Relaxed structures from a DFT study of the recoil ejection of H from the surface of α-quartz SiO2(0001) with 9.7 geminal silanols per nm²

They can include metastable forms, forms that only their symmetry keeps from distorting, and reference structures, such as a clean host or a free molecule. Many lattices were held, and may come from another functional. Learned potentials proposed many of the starting structures, and made any amorphous part.

A slab (28 H, 84 O and 35 Si atoms), relaxed in r2SCAN with the first 56 atoms held:
147
Lattice="12.8784 0 0 -6.4392 11.153 0 0 0 23.3" pbc="T T F"
O 4.898 0.035 2
H 0.004 0.703 2.009
O 0.299 1.628 2
H 8.283 2.296 2.009
O 8.578 3.221 2
H 3.683 3.89 2.009
O 3.978 4.815 2
H -0.916 5.483 2.009
O -0.621 6.408 2
H 7.363 7.076 2.009
O 7.658 8.001 2
H 2.764 8.669 2.009
O 3.058 9.595 2
H -1.836 10.263 2.009
H 6.634 0.006 2.192
H 2.035 1.599 2.192
H 10.314 3.192 2.192
H 5.714 4.786 2.192
H 1.115 6.379 2.192
H -3.485 7.972 2.192
H 4.794 9.565 2.192
O 7.541 0.274 2.441
O 2.942 1.867 2.441
O -1.658 3.46 2.441
O 6.621 5.053 2.441
O 2.022 6.647 2.441
O -2.578 8.24 2.441
O 5.701 9.833 2.441
Si 4.106 0.968 3.098
Si -0.493 2.562 3.098
Si 7.786 4.155 3.098
Si 3.187 5.748 3.098
Si -1.413 7.341 3.098
Si 6.866 8.935 3.098
Si 2.267 10.528 3.098
O 9.677 0.513 3.697
O 5.077 2.107 3.697
O 0.478 3.7 3.697
O 8.757 5.293 3.697
O 4.157 6.887 3.697
O -0.442 8.48 3.697
O -5.042 10.073 3.697
O -0.869 1.538 4.291
O 7.41 3.131 4.291
O 2.81 4.724 4.291
O -1.789 6.317 4.291
O 6.49 7.911 4.291
O 1.891 9.504 4.291
O -2.709 11.097 4.291
Si 10.744 0.739 4.89
Si 6.144 2.333 4.89
Si 1.545 3.926 4.89
Si -3.054 5.519 4.89
Si 5.224 7.113 4.89
Si 0.625 8.706 4.89
Si -3.974 10.299 4.89
O 6.609 0.919 5.505
O 2.008 2.511 5.503
O 10.288 4.105 5.503
O 5.689 5.699 5.503
O 1.09 7.292 5.503
O -3.51 8.885 5.503
O 4.768 10.478 5.504
O 10.068 1.581 6.092
O 5.468 3.175 6.091
O 0.869 4.768 6.092
O 9.148 6.362 6.092
O 4.548 7.954 6.092
O -0.051 9.548 6.092
O -4.651 11.141 6.092
Si 1.757 1.473 6.716
Si 10.039 3.067 6.717
Si 5.438 4.661 6.717
Si 0.839 6.253 6.716
Si -3.759 7.847 6.717
Si 4.518 9.439 6.717
Si -0.081 11.032 6.717
O 4.919 0.08 7.422
O 0.32 1.674 7.424
O 8.601 3.268 7.424
O 4.001 4.861 7.424
O -0.599 6.453 7.422
O 7.683 8.049 7.426
O 3.08 9.642 7.424
O 7.512 0.103 7.827
O 2.913 1.698 7.823
O -1.685 3.292 7.824
O 6.595 4.886 7.823
O 1.995 6.479 7.823
O -2.602 8.073 7.823
O 5.674 9.663 7.825
Si 4.195 1.021 8.521
Si -0.403 2.615 8.524
Si 7.877 4.209 8.522
Si 3.277 5.802 8.522
Si -1.32 7.395 8.521
Si 6.956 8.988 8.525
Si 2.357 10.581 8.524
O 9.854 0.524 9.047
O 5.256 2.115 9.044
O 0.658 3.708 9.048
O 8.936 5.302 9.048
O 4.338 6.895 9.047
O -0.257 8.486 9.045
O -4.865 10.083 9.051
O 3.725 0.204 9.834
O -0.874 1.796 9.836
O 7.404 3.39 9.834
O 2.806 4.984 9.835
O -1.792 6.577 9.834
O 6.486 8.169 9.837
O 1.89 9.761 9.837
Si 10.757 0.899 10.342
Si 6.158 2.491 10.338
Si 1.561 4.084 10.342
Si -3.036 5.679 10.34
Si 5.24 7.269 10.343
Si 0.644 8.862 10.34
Si -3.96 10.46 10.343
O 6.894 1.253 11.075
O 2.299 2.847 11.077
O -2.3 4.441 11.076
O 5.975 6.03 11.078
O 1.379 7.624 11.078
O -3.224 9.222 11.079
O 5.052 10.812 11.078
H 0.597 0.038 11.347
O 1.556 0.225 11.336
H 6.505 0.37 11.257
H 8.874 1.629 11.345
O 9.833 1.817 11.335
H 1.91 1.964 11.26
H 4.272 3.216 11.34
O 5.231 3.406 11.331
H 10.188 3.558 11.259
H -0.324 4.811 11.342
O 0.635 4.999 11.335
H 5.584 5.147 11.258
H 7.959 6.406 11.345
O 8.917 6.595 11.334
H 0.988 6.742 11.26
H 3.354 7.996 11.344
O 4.313 8.186 11.335
H -3.612 8.339 11.261
H -1.243 9.589 11.341
O -0.284 9.778 11.332
H 4.663 9.929 11.259
